Relaxed surfaces of Cs3Er2Cl9 (R-3c)

Miller indices refer to the conventional cell with roughly a = 12.9 Å, c = 18.1 Å. A slab's termination, or an adsorbate's site, needn't be the most stable one. Unless it was free, the lattice is the bulk crystal's, which may come from another functional.

A (01-12) slab (36 Cl, 12 Cs and 8 Er atoms), relaxed in r2SCAN+rVV10:
56
Lattice="9.5524 0 0 0 12.8529 0 0 0 30.4992" pbc="T T F"
Cl 2.267 7.786 8.246
Cl 7.043 11.494 8.246
Cl 8.646 2.229 9.453
Cl 3.87 4.198 9.453
Cs 8.598 8.598 9.532
Cs 3.822 10.681 9.532
Er 7.808 0.01 10.217
Er 3.032 6.416 10.217
Cl 5.298 7.556 10.517
Cl 0.522 11.723 10.517
Cl 5.317 0.934 10.65
Cl 0.54 5.492 10.65
Cs 1.895 2.142 11.738
Cs 6.671 4.285 11.738
Cl 1.956 8.425 11.776
Cl 6.732 10.855 11.776
Cl 8.035 0.977 12.771
Cl 3.259 5.449 12.771
Cl 8.122 7.61 12.884
Cl 3.345 11.669 12.884
Er 0.785 6.435 13.175
Er 5.561 12.845 13.175
Cl 4.789 2.243 14.007
Cl 0.013 4.184 14.007
Cs 4.859 8.587 14.113
Cs 0.082 10.693 14.113
Cl 1.357 1.061 15.187
Cl 6.133 5.366 15.187
Cl 1.608 7.487 15.312
Cl 6.384 11.792 15.312
Cs 7.659 2.16 16.386
Cs 2.883 4.266 16.386
Cl 7.729 8.669 16.493
Cl 2.952 10.61 16.493
Er 2.18 0.008 17.324
Er 6.957 6.418 17.324
Cl 4.396 1.184 17.615
Cl 9.172 5.242 17.615
Cl 4.482 7.404 17.729
Cl 9.258 11.876 17.729
Cl 1.009 1.998 18.723
Cl 5.785 4.428 18.723
Cs 1.07 8.568 18.761
Cs 5.847 10.711 18.761
Cl 7.201 7.361 19.849
Cl 2.425 11.919 19.849
Cl 7.22 1.13 19.982
Cl 2.444 5.297 19.982
Er 4.709 6.437 20.282
Er 9.486 12.843 20.282
Cs 3.919 2.171 20.968
Cs 8.696 4.255 20.968
Cl 3.872 8.655 21.046
Cl 8.648 10.624 21.046
Cl 0.698 1.359 22.253
Cl 5.474 5.067 22.253

A (01-12) slab with CO added as an adsorbate (1 C, 36 Cl, 12 Cs, 8 Er and 1 O atoms), relaxed in r2SCAN+rVV10 with the first 44 atoms held:
58
Lattice="9.5524 0 0 0 12.8529 0 0 0 30.4992" pbc="T T F"
Cl 2.267 7.786 6.996
Cl 7.043 11.494 6.996
Cl 8.646 2.229 8.203
Cl 3.87 4.198 8.203
Cs 8.598 8.598 8.282
Cs 3.822 10.681 8.282
Er 7.808 0.01 8.967
Er 3.032 6.416 8.967
Cl 5.298 7.556 9.267
Cl 0.522 11.723 9.267
Cl 5.317 0.934 9.4
Cl 0.54 5.492 9.4
Cs 1.895 2.142 10.488
Cs 6.671 4.285 10.488
Cl 1.956 8.425 10.526
Cl 6.732 10.855 10.526
Cl 8.035 0.977 11.521
Cl 3.259 5.449 11.521
Cl 8.122 7.61 11.634
Cl 3.345 11.669 11.634
Er 0.785 6.435 11.925
Er 5.561 12.845 11.925
Cl 4.789 2.243 12.757
Cl 0.013 4.184 12.757
Cs 4.859 8.587 12.863
Cs 0.082 10.693 12.863
Cl 1.357 1.061 13.937
Cl 6.133 5.366 13.937
Cl 1.608 7.487 14.062
Cl 6.384 11.792 14.062
Cs 7.659 2.16 15.136
Cs 2.883 4.266 15.136
Cl 7.729 8.669 15.243
Cl 2.952 10.61 15.243
Er 2.18 0.008 16.074
Er 6.957 6.418 16.074
Cl 4.396 1.184 16.365
Cl 9.172 5.242 16.365
Cl 4.482 7.404 16.479
Cl 9.258 11.876 16.479
Cl 1.009 1.998 17.473
Cl 5.785 4.428 17.473
Cs 1.07 8.568 17.511
Cs 5.847 10.711 17.511
Cl 7.207 7.36 18.599
Cl 2.421 11.907 18.593
Cl 7.224 1.13 18.729
Cl 2.444 5.308 18.739
Er 4.713 6.438 19.033
Er 9.485 12.841 19.028
Cs 3.937 2.158 19.73
Cs 8.7 4.251 19.714
Cl 3.884 8.664 19.801
Cl 8.652 10.624 19.805
Cl 0.707 1.34 21.009
Cl 5.484 5.074 21.004
C 3.554 12.132 21.769
O 3.056 11.273 22.296

A (01-12) slab with CO added as an adsorbate (1 C, 36 Cl, 12 Cs, 8 Er and 1 O atoms), relaxed in r2SCAN+rVV10 with the first 44 atoms held:
58
Lattice="9.5524 0 0 0 12.8529 0 0 0 30.4992" pbc="T T F"
Cl 2.267 7.786 6.996
Cl 7.043 11.494 6.996
Cl 8.646 2.229 8.203
Cl 3.87 4.198 8.203
Cs 8.598 8.598 8.282
Cs 3.822 10.681 8.282
Er 7.808 0.01 8.967
Er 3.032 6.416 8.967
Cl 5.298 7.556 9.267
Cl 0.522 11.723 9.267
Cl 5.317 0.934 9.4
Cl 0.54 5.492 9.4
Cs 1.895 2.142 10.488
Cs 6.671 4.285 10.488
Cl 1.956 8.425 10.526
Cl 6.732 10.855 10.526
Cl 8.035 0.977 11.521
Cl 3.259 5.449 11.521
Cl 8.122 7.61 11.634
Cl 3.345 11.669 11.634
Er 0.785 6.435 11.925
Er 5.561 12.845 11.925
Cl 4.789 2.243 12.757
Cl 0.013 4.184 12.757
Cs 4.859 8.587 12.863
Cs 0.082 10.693 12.863
Cl 1.357 1.061 13.937
Cl 6.133 5.366 13.937
Cl 1.608 7.487 14.062
Cl 6.384 11.792 14.062
Cs 7.659 2.16 15.136
Cs 2.883 4.266 15.136
Cl 7.729 8.669 15.243
Cl 2.952 10.61 15.243
Er 2.18 0.008 16.074
Er 6.957 6.418 16.074
Cl 4.396 1.184 16.365
Cl 9.172 5.242 16.365
Cl 4.482 7.404 16.479
Cl 9.258 11.876 16.479
Cl 1.009 1.998 17.473
Cl 5.785 4.428 17.473
Cs 1.07 8.568 17.511
Cs 5.847 10.711 17.511
Cl 7.197 7.368 18.597
Cl 2.427 11.919 18.601
Cl 7.223 1.133 18.734
Cl 2.458 5.28 18.718
Er 4.712 6.433 19.029
Er 9.489 12.851 19.032
Cs 3.927 2.17 19.716
Cs 8.717 4.291 19.723
Cl 3.851 8.644 19.805
Cl 8.651 10.629 19.801
O 0.428 7.35 20.841
Cl 0.702 1.368 21
Cl 5.477 5.071 21.005
C 0.76 8.088 21.63
